Relaxed crystal structures

Mg6Cu2Zn (Immm), relaxed in r2SCAN:
{"group": "Immm", "cell": {"a": 8.182, "b": 8.612, "c": 9.487}, "sites": [["Mg", "8l", 0, 0.1979, 0.1671], ["Mg", "8m", 0.3065, 0, 0.2493], ["Mg", "8n", 0.3129, 0.2857, 0], ["Cu", "4e", 0.1713, 0, 0], ["Cu", "4i", 0, 0, 0.3739], ["Zn", "2b", 0, 0.5, 0.5], ["Zn", "2d", 0.5, 0, 0.5]]}

ZnTa2O6 (P42/mnm), relaxed in r2SCAN:
{"group": "P4_2/mnm", "cell": {"a": 4.739, "c": 9.189}, "sites": [["Zn", "2a", 0, 0, 0], ["Ta", "4e", 0, 0, 0.332], ["O", "4f", 0.3109, 0.3109, 0], ["O", "8j", 0.2957, 0.2957, 0.323]]}

ZnV2O6 (Pbcn), relaxed in r2SCAN:
{"group": "Pbcn", "cell": {"a": 13.515, "b": 5.589, "c": 4.778}, "sites": [["Zn", "4c", 0, 0.188, 0.25], ["V", "8d", 0.1627, 0.3158, 0.7536], ["O", "8d", 0.0984, 0.3997, 0.4484], ["O", "8d", 0.0837, 0.1247, 0.9012], ["O", "8d", 0.2533, 0.1355, 0.5955]]}

Cd2ZnI6 (P-31m), relaxed in r2SCAN:
{"group": "P-31m", "cell": {"a": 7.31, "c": 7.173}, "sites": [["Zn", "1a", 0, 0, 0], ["Cd", "2c", "1/3", "2/3", 0], ["I", "6k", 0.3199, 0, 0.234]]}

Cd2ZnI6 (Ccce), relaxed in r2SCAN:
{"group": "Ccce", "origin": 1, "cell": {"a": 6.166, "b": 18.464, "c": 13.165}, "sites": [["Zn", "4a", 0, 0, 0], ["Cd", "8f", 0, 0.3355, 0], ["I", "16i", 0.2343, 0.0784, 0.1256], ["I", "8h", 0.25, 0.25, 0.8666]]}

Cd2ZnBr6 (P-31m), relaxed in r2SCAN:
{"group": "P-31m", "cell": {"a": 6.811, "c": 6.562}, "sites": [["Zn", "1a", 0, 0, 0], ["Cd", "2c", "1/3", "2/3", 0], ["Br", "6k", 0.3168, 0, 0.2329]]}

ZnGe2Cl6 (P-31m), relaxed in r2SCAN:
{"group": "P-31m", "cell": {"a": 6.581, "c": 6.14}, "sites": [["Zn", "1a", 0, 0, 0], ["Ge", "2c", "1/3", "2/3", 0], ["Cl", "6k", 0.3096, 0, 0.2309]]}

ZnSn2Br6 (Cm), relaxed in r2SCAN:
{"group": "Cm", "cell": {"a": 7.605, "b": 12.993, "c": 7.136, "beta": 112.64}, "sites": [["Zn", "2a", 0.625, 0, 0.375], ["Sn", "4b", 0.0124, 0.1743, 0.0117], ["Br", "2a", 0.2936, 0, 0.3021], ["Br", "4b", 0.7438, 0.1543, 0.2755], ["Br", "2a", 0.7823, 0, 0.7523], ["Br", "4b", 0.2258, 0.191, 0.7707]]}

ZnSn2Cl6 (P1), relaxed in r2SCAN:
{"group": "P1", "cell": {"a": 7.234, "b": 7.432, "c": 10.959, "alpha": 74.74, "beta": 83.01, "gamma": 73.97}, "sites": [["Zn", "1a", 0, 0, 0], ["Zn", "1a", 0.439, 0.5078, 0.5273], ["Sn", "1a", 0.0314, 0.2209, 0.5169], ["Sn", "1a", 0.3942, 0.0987, 0.2366], ["Sn", "1a", 0.642, 0.5518, 0.0694], ["Sn", "1a", 0.9404, 0.7024, 0.6988], ["Cl", "1a", 0.0129, 0.2471, 0.2757], ["Cl", "1a", 0.0885, 0.8913, 0.8183], ["Cl", "1a", 0.2442, 0.8263, 0.5035], ["Cl", "1a", 0.2865, 0.8922, 0.1021], ["Cl", "1a", 0.321, 0.3582, 0.7071], ["Cl", "1a", 0.3787, 0.4245, 0.3542], ["Cl", "1a", 0.39, 0.3694, 0.0326], ["Cl", "1a", 0.6072, 0.7706, 0.848], ["Cl", "1a", 0.7437, 0.5543, 0.4978], ["Cl", "1a", 0.7555, 0.0488, 0.5612], ["Cl", "1a", 0.7844, 0.877, 0.1328], ["Cl", "1a", 0.9189, 0.327, 0.9386]]}

ZnSn2Cl6 (C2/c), relaxed in r2SCAN:
{"group": "C2/c", "cell": {"a": 15.601, "b": 6.495, "c": 11.198, "beta": 116.21}, "sites": [["Zn", "4e", 0, 0.0469, 0.25], ["Sn", "8f", 0.3249, 0.0172, 0.4646], ["Cl", "8f", 0.9881, 0.2561, 0.0797], ["Cl", "8f", 0.1285, 0.834, 0.3261], ["Cl", "8f", 0.2297, 0.3652, 0.3558]]}

ZnSn2Cl6 (P-1), relaxed in r2SCAN:
{"group": "P-1", "cell": {"a": 6.522, "b": 8.266, "c": 10.655, "alpha": 100.5, "beta": 103.13, "gamma": 109.54}, "sites": [["Zn", "2i", 0.1868, 0.2254, 0.2349], ["Sn", "2i", 0.1353, 0.8143, 0.4662], ["Sn", "2i", 0.3291, 0.6923, 0.0447], ["Cl", "2i", 0.0223, 0.4107, 0.8525], ["Cl", "2i", 0.1532, 0.3866, 0.4233], ["Cl", "2i", 0.1696, 0.9042, 0.9176], ["Cl", "2i", 0.2145, 0.1127, 0.6451], ["Cl", "2i", 0.3556, 0.0434, 0.3031], ["Cl", "2i", 0.435, 0.4109, 0.1545]]}

Cd2ZnI6 (Cm), relaxed in r2SCAN:
{"group": "Cm", "cell": {"a": 7.407, "b": 13.088, "c": 7.351, "beta": 109.79}, "sites": [["Zn", "2a", 0.625, 0, 0.375], ["Cd", "4b", -0.0062, 0.17, -0.0004], ["I", "2a", 0.2495, 0, 0.287], ["I", "4b", 0.7716, 0.1677, 0.2875], ["I", "2a", 0.7397, 0, 0.7706], ["I", "4b", 0.2562, 0.1664, 0.7948]]}

Cd2ZnI6 (P21/c), relaxed in r2SCAN:
{"group": "P2_1/c", "cell": {"a": 21.793, "b": 8.637, "c": 7.412, "beta": 89.92}, "sites": [["Zn", "4e", 0.956, 0.1393, 0.088], ["Cd", "4e", 0.3351, 0.1254, 0.7507], ["Cd", "4e", 0.335, 0.6245, 0.7507], ["I", "4e", 0.0764, 0.1211, 0.0739], ["I", "4e", 0.0881, 0.6214, 0.0833], ["I", "4e", 0.2564, 0.1254, 0.4175], ["I", "4e", 0.2567, 0.6242, 0.4186], ["I", "4e", 0.4137, 0.1252, 0.0835], ["I", "4e", 0.4133, 0.6251, 0.0833]]}
